Relaxed surfaces of Nb3Ir3Pt2 (P42/n)

Miller indices refer to the conventional cell with roughly a = 5.6 Å, c = 15.6 Å. A slab's termination, or an adsorbate's site, needn't be the most stable one. Unless it was free, the lattice is the bulk crystal's, which may come from another functional.

A (001) slab with Nb4Pt8 beyond the crystal's formula (Ir12Nb16Pt16), relaxed in r2SCAN:
44
Lattice="5.5726 0 0 0 5.5726 0 0 0 34.8625" pbc="T T F"
Pt 0 0 7.53
Pt 2.786 0 7.529
Pt 0 2.786 7.544
Pt 2.786 2.786 7.543
Nb 1.392 1.402 9.443
Nb 4.178 1.35 9.444
Nb 1.394 4.222 9.444
Nb 4.181 4.171 9.443
Pt 0 2.786 11.436
Pt 2.786 2.786 11.438
Ir 0 0 11.453
Ir 2.786 0 11.457
Ir 1.393 1.389 13.43
Nb 4.181 1.396 13.438
Nb 1.392 4.177 13.438
Ir 4.18 4.183 13.43
Pt 0 0 15.418
Pt 2.786 0 15.411
Ir 0 2.786 15.384
Ir 2.786 2.786 15.384
Nb 1.433 1.384 17.442
Nb 4.188 1.433 17.42
Nb 1.384 4.139 17.42
Nb 4.139 4.188 17.442
Pt 0 0 19.445
Ir 2.786 0 19.478
Pt 0 2.786 19.452
Ir 2.786 2.786 19.478
Nb 1.396 1.392 21.424
Ir 4.183 1.393 21.432
Ir 1.389 4.18 21.432
Nb 4.177 4.181 21.424
Ir 0 0 23.41
Pt 2.786 0 23.426
Ir 0 2.786 23.406
Pt 2.786 2.786 23.424
Nb 1.35 1.394 25.418
Nb 4.171 1.392 25.419
Nb 1.402 4.181 25.419
Nb 4.222 4.178 25.418
Pt 0 0 27.333
Pt 2.786 0 27.319
Pt 0 2.786 27.333
Pt 2.786 2.786 27.319

A (001) slab with Ir2Nb8Pt14 beyond the crystal's formula (Ir26Nb32Pt30), relaxed in r2SCAN:
88
Lattice="7.8808 0 0 0 7.8808 0 0 0 34.8625" pbc="T T F"
Pt 1.97 1.97 7.525
Pt 5.911 1.97 7.527
Pt 3.945 3.944 7.526
Pt 7.876 3.944 7.539
Pt 1.97 5.911 7.523
Pt 3.945 7.878 7.539
Pt 7.876 7.877 7.526
Ir 5.911 5.911 7.635
Nb 1.977 0.012 9.436
Nb 7.852 1.936 9.441
Nb 3.969 2.005 9.441
Nb 1.963 3.928 9.436
Nb 5.919 3.962 9.442
Nb 0.024 5.94 9.445
Nb 3.916 5.881 9.445
Nb 5.902 7.859 9.442
Pt 3.94 0.001 11.439
Pt 1.97 1.97 11.431
Pt 0 3.939 11.439
Ir 0.002 0.002 11.453
Ir 5.911 1.97 11.46
Ir 3.938 3.938 11.453
Ir 1.97 5.911 11.46
Pt 5.911 5.911 11.458
Ir 1.968 0 13.429
Ir 5.911 0.004 13.426
Nb 0.004 1.97 13.438
Nb 3.936 1.97 13.438
Ir 1.972 3.94 13.429
Ir 5.91 3.936 13.426
Nb 0.003 5.91 13.437
Nb 3.937 5.911 13.437
Pt -0.001 0.001 15.418
Ir 3.94 0 15.386
Ir 1.97 1.97 15.386
Pt 5.911 1.97 15.413
Ir 0 3.94 15.386
Pt 3.941 3.94 15.418
Pt 1.97 5.911 15.411
Ir 5.911 5.911 15.386
Nb 5.888 0.037 17.442
Nb 3.903 1.948 17.422
Nb 0.037 1.993 17.422
Nb 5.933 3.903 17.442
Nb 1.948 3.978 17.442
Nb 3.978 5.933 17.419
Nb 7.843 5.888 17.419
Nb 1.993 7.843 17.442
Pt 0.001 0.001 19.444
Pt 1.97 1.97 19.449
Pt 3.94 3.94 19.444
Ir 3.94 -0.001 19.476
Ir 5.911 1.97 19.476
Ir 0 3.941 19.476
Ir 1.97 5.911 19.476
Pt 5.911 5.911 19.451
Ir 0.004 1.97 21.436
Ir 3.936 1.97 21.436
Nb 1.97 3.945 21.425
Nb 5.911 3.944 21.425
Ir 0 5.913 21.433
Ir 3.94 5.908 21.433
Nb 1.971 7.877 21.425
Nb 5.91 7.877 21.425
Pt 3.939 0 23.423
Ir 1.97 1.97 23.401
Pt 5.911 1.97 23.404
Pt 0.001 3.94 23.423
Ir 3.938 3.943 23.409
Pt 1.97 5.911 23.431
Ir 5.911 5.911 23.402
Ir 0.003 7.879 23.409
Nb 1.936 0.029 25.421
Nb 3.962 1.962 25.421
Nb 7.859 1.979 25.421
Nb 2.005 3.912 25.421
Nb 5.881 3.965 25.417
Nb 0.012 5.903 25.426
Nb 3.928 5.918 25.426
Nb 5.94 7.857 25.417
Ir 5.911 1.97 27.227
Pt 3.944 0.004 27.323
Pt 7.877 0.005 27.336
Pt 1.97 1.97 27.335
Pt 3.944 3.935 27.336
Pt 7.878 3.936 27.323
Pt 1.97 5.911 27.337
Pt 5.911 5.911 27.339

A (001) slab with Ir2Nb4Pt6 beyond the crystal's formula (Ir14Nb16Pt14), relaxed in r2SCAN:
44
Lattice="5.5726 0 0 0 5.5726 0 0 0 34.8625" pbc="T T F"
Pt 2.786 0 7.525
Pt 0 2.786 7.536
Pt 2.786 2.786 7.544
Ir 0 0 7.598
Nb 4.187 1.341 9.44
Nb 1.377 1.387 9.434
Nb 1.386 4.231 9.44
Nb 4.195 4.185 9.434
Pt 0 2.786 11.438
Pt 2.786 2.786 11.438
Ir 0 0 11.474
Ir 2.786 0 11.459
Ir 1.396 1.395 13.426
Nb 4.179 1.396 13.437
Nb 1.394 4.176 13.437
Ir 4.176 4.178 13.426
Pt 0 0 15.417
Pt 2.786 0 15.41
Ir 0 2.786 15.387
Ir 2.786 2.786 15.394
Nb 1.434 1.384 17.441
Nb 4.188 1.434 17.422
Nb 1.384 4.138 17.422
Nb 4.138 4.188 17.441
Pt 0 0 19.445
Ir 2.786 0 19.475
Pt 0 2.786 19.452
Ir 2.786 2.786 19.469
Nb 1.396 1.394 21.425
Ir 4.178 1.396 21.437
Ir 1.395 4.176 21.437
Nb 4.176 4.179 21.425
Ir 0 0 23.388
Pt 2.786 0 23.424
Ir 0 2.786 23.403
Pt 2.786 2.786 23.425
Nb 1.341 1.386 25.423
Nb 4.185 1.377 25.429
Nb 1.387 4.195 25.429
Nb 4.231 4.187 25.423
Ir 0 0 27.264
Pt 2.786 0 27.326
Pt 0 2.786 27.338
Pt 2.786 2.786 27.318
